Relaxed structures from a DFT study of an adlayer of Cp on Al/Sc-terminated Al3Sc(111)

They can include metastable forms and reference structures, such as a clean host or a free molecule. Learned potentials proposed many of the starting structures, and made any amorphous part.

A slab (Al48C25H25Sc16), relaxed in rev-vdW-DF2 with the first 32 atoms held:
114
Lattice="11.5808 0 0 -5.7904 10.0292 0 0 0 25" pbc="T T F"
Sc 0 0 6
Al 2.895 0 6
Sc 5.79 0 6
Al 8.686 0 6
Al -1.448 2.507 6
Al 1.448 2.507 6
Al 4.343 2.507 6
Al 7.238 2.507 6
Sc -2.895 5.015 6
Al 0 5.015 6
Sc 2.895 5.015 6
Al 5.79 5.015 6
Al -4.343 7.522 6
Al -1.448 7.522 6
Al 1.448 7.522 6
Al 4.343 7.522 6
Al 1.448 0.836 8.364
Al 4.343 0.836 8.364
Al 7.238 0.836 8.364
Al 10.133 0.836 8.364
Sc 0 3.343 8.364
Al 2.895 3.343 8.364
Sc 5.79 3.343 8.364
Al 8.686 3.343 8.364
Al -1.448 5.85 8.364
Al 1.448 5.85 8.364
Al 4.343 5.85 8.364
Al 7.238 5.85 8.364
Sc -2.895 8.358 8.364
Al 0 8.358 8.364
Sc 2.895 8.358 8.364
Al 5.79 8.358 8.364
Sc 8.68 1.699 10.685
Al -2.894 6.643 10.73
Sc -0.004 6.696 10.722
Al 2.885 6.673 10.694
Al -0.001 1.627 10.767
Sc 2.872 1.71 10.782
Al 5.765 1.667 10.776
Al -1.439 4.173 10.815
Al 1.441 4.182 10.761
Al 4.361 4.164 10.77
Al 7.242 4.19 10.781
Sc 5.776 6.691 10.754
Al -4.345 9.216 10.807
Al -1.468 9.226 10.799
Al 1.422 9.221 10.781
Al 4.35 9.215 10.781
Al 8.674 0.004 13
Al -1.318 2.411 13.048
Al 7.148 2.495 13.026
Al -4.212 7.479 13.021
Al -1.538 7.526 13.007
Al 1.533 7.51 13.031
Al 4.226 7.536 13.016
Al 4.398 2.545 13.147
Al 0.08 4.975 13.071
Al 5.812 4.954 13.098
Al -2.93 9.999 13.108
Sc 2.933 5.026 13.21
Sc -2.832 4.918 13.504
Sc 5.763 9.843 13.549
Sc 0.001 9.947 13.538
Al 1.376 2.58 13.691
H 4.524 7.074 15.146
C 5.007 8.064 15.119
H 2.681 4.326 15.257
H 7.138 7.389 15.334
C 6.43 8.211 15.317
H 3.265 1.366 15.582
H 0.622 1.833 15.597
H -1.519 2.746 15.625
C -2.079 3.679 15.587
C -1.515 4.988 15.648
C 3.243 5.195 15.648
H -0.501 7.432 15.624
H 1.993 8.249 15.56
C -0.2 8.475 15.614
C 1.141 8.921 15.56
C 6.934 0.301 15.743
C 8.092 3.807 15.692
H -0.453 5.212 15.716
C 4.398 9.237 15.662
H 7.814 0.932 15.844
H 7.373 2.997 15.787
C 7.785 5.184 15.822
C -2.581 5.91 15.808
H 3.344 9.4 15.8
C -1.028 9.601 15.838
C 5.592 0.721 15.918
C 1.394 2.548 15.891
C -4.923 9.46 15.94
H 5.225 4.205 15.955
H 6.795 5.587 16.006
H -2.482 6.977 15.989
H -2.095 9.558 16.019
H 5.266 1.733 16.135
C 11.189 0.046 16.161
C 2.704 2.017 16.24
C 4.538 4.995 16.247
H -3.979 9.858 16.297
H 1.516 6.416 16.378
C 2.57 6.164 16.459
H 11.015 0.963 16.717
C 1.016 3.388 17.02
H 0.052 3.86 17.175
C 4.671 5.883 17.314
C 3.105 2.552 17.443
C 3.45 6.609 17.444
H 4.059 2.395 17.943
C 2.041 3.378 17.939
H 5.547 6.003 17.952
H 3.241 7.367 18.199
H 2.053 3.915 18.886

A slab (Al48C25H25Sc16), relaxed in rev-vdW-DF2 with the first 32 atoms held:
114
Lattice="11.5808 0 0 -5.7904 10.0292 0 0 0 25" pbc="T T F"
Sc 0 0 6
Al 2.895 0 6
Sc 5.79 0 6
Al 8.686 0 6
Al -1.448 2.507 6
Al 1.448 2.507 6
Al 4.343 2.507 6
Al 7.238 2.507 6
Sc -2.895 5.015 6
Al 0 5.015 6
Sc 2.895 5.015 6
Al 5.79 5.015 6
Al -4.343 7.522 6
Al -1.448 7.522 6
Al 1.448 7.522 6
Al 4.343 7.522 6
Al 1.448 0.836 8.364
Al 4.343 0.836 8.364
Al 7.238 0.836 8.364
Al 10.133 0.836 8.364
Sc 0 3.343 8.364
Al 2.895 3.343 8.364
Sc 5.79 3.343 8.364
Al 8.686 3.343 8.364
Al -1.448 5.85 8.364
Al 1.448 5.85 8.364
Al 4.343 5.85 8.364
Al 7.238 5.85 8.364
Sc -2.895 8.358 8.364
Al 0 8.358 8.364
Sc 2.895 8.358 8.364
Al 5.79 8.358 8.364
Al 5.794 1.629 10.731
Al -0.007 1.659 10.694
Sc 8.682 1.681 10.722
Sc -0.004 6.714 10.685
Sc 2.883 1.677 10.756
Al -1.47 4.206 10.783
Al 1.46 4.201 10.777
Al 4.346 4.202 10.81
Al 7.222 4.213 10.796
Al 2.896 6.642 10.767
Al -2.917 6.684 10.777
Sc 5.77 6.726 10.784
Al -4.319 9.18 10.769
Al -1.44 9.206 10.779
Al 1.459 9.188 10.816
Al 4.34 9.198 10.759
Al -1.36 2.493 13.03
Al 1.333 2.527 13.017
Al 4.477 2.464 13.023
Al 7.153 2.52 13.009
Al 0.002 5.019 12.997
Al -1.529 7.518 13.025
Al 5.772 4.985 13.107
Al 1.582 7.424 13.052
Al -4.279 7.561 13.144
Al -2.864 9.971 13.103
Al 2.983 9.99 13.069
Sc 0.046 0.013 13.206
Sc 2.879 4.83 13.546
Sc 8.702 4.936 13.54
Sc 0.075 9.935 13.508
Al 4.283 7.596 13.669
C 2.127 3.058 15.121
H 1.627 2.076 15.151
H 4.246 2.345 15.302
C 3.557 3.183 15.285
H 5.609 9.344 15.255
H -0.85 3.256 15.542
C 0.378 0.186 15.645
C 8.539 3.479 15.632
C -1.703 3.927 15.552
H 6.198 6.382 15.561
H 3.554 6.843 15.572
H 1.41 7.776 15.631
C 0.849 8.707 15.592
C 1.412 10.018 15.64
H 8.265 0.214 15.703
H 8.238 2.436 15.652
C 1.549 4.236 15.688
C -1.7 5.338 15.722
C -0.56 8.834 15.709
C 4.923 0.183 15.834
C 6.137 0.911 15.805
H -0.82 5.971 15.804
H -1.277 8.025 15.812
H 0.5 4.414 15.853
C 3.817 4.425 15.914
C 7.713 4.605 15.859
C -3.041 5.756 15.915
C 4.324 7.562 15.865
H 3.933 0.583 16.025
H 6.235 1.979 15.978
H -3.429 9.226 15.953
H 6.65 4.563 16.059
H -3.366 6.77 16.13
C 2.573 5.053 16.172
C 5.632 7.03 16.219
C -4.119 10.014 16.247
H 4.774 4.806 16.252
H 10.232 1.409 16.37
C -0.296 1.153 16.456
H 2.425 5.967 16.741
C 3.94 8.397 16.998
H 2.975 8.87 17.15
C 1.802 0.87 17.316
C 0.581 1.596 17.445
C 6.025 7.558 17.427
H 6.977 7.398 17.932
C 4.959 8.382 17.922
H 2.676 0.988 17.957
H 0.369 2.351 18.201
H 4.966 8.915 18.872
